Relaxed surfaces of La2C3 (I-43d)

Miller indices refer to the conventional cell with roughly a = 8.8 Å. A slab's termination, or an adsorbate's site, needn't be the most stable one. Unless it was free, the lattice is the bulk crystal's, which may come from another functional.

A (211) slab (36 C and 24 La atoms), relaxed in r2SCAN with the first 20 atoms held:
60
Lattice="7.6515 0 0 0 12.4949 0 0 0 26.0853" pbc="T T F"
La 3.347 9.371 11.427
La 7.173 9.371 11.427
C 6.119 6.562 11.609
C 2.294 12.18 11.609
C 5.358 7.495 12.147
C 1.532 11.248 12.147
C 4.844 1.877 12.51
C 1.018 4.371 12.51
C 1.532 7.809 12.692
C 5.358 10.933 12.692
La 7.386 0.651 12.855
La 3.56 5.597 12.855
C 4.083 2.809 13.049
C 0.257 3.438 13.049
C 2.294 7.809 13.769
C 6.119 10.933 13.769
La 3.56 0 13.982
La 7.386 6.247 13.982
La 4.835 8.721 14.658
La 1.01 10.022 14.658
La 4.398 2.974 7.902
La 0.572 3.273 7.902
C 2.261 1.304 8.042
C 6.087 4.944 8.042
C 3.238 0.776 8.7
C 7.064 5.471 8.7
C 6.369 1.907 9.181
C 2.543 4.34 9.181
C 2.354 8.246 9.152
C 6.18 10.496 9.152
La 4.723 6.872 9.252
La 0.898 11.87 9.252
C 1.48 9.116 9.435
C 5.306 9.627 9.435
C 7.378 1.665 10.027
C 3.552 4.583 10.027
La 4.902 0.049 10.402
La 1.077 6.198 10.402
La 2.201 2.397 11.069
La 6.026 3.85 11.069
La 1.98 3.068 15.067
La 5.806 3.18 15.067
C 0.942 0.268 15.239
C 4.768 5.98 15.239
C 0.379 1.183 16.108
C 4.204 5.064 16.108
C 7.34 8.094 16.093
C 3.514 10.648 16.093
C 4.073 1.544 16.348
C 0.247 4.703 16.348
La 2.279 6.893 16.415
La 6.104 11.849 16.415
C 6.926 9.232 16.541
C 3.1 9.511 16.541
C 5.012 1.699 17.296
C 1.187 4.549 17.296
La 2.313 0.044 17.423
La 6.139 6.204 17.423
La 7.371 2.466 18.11
La 3.546 3.782 18.11
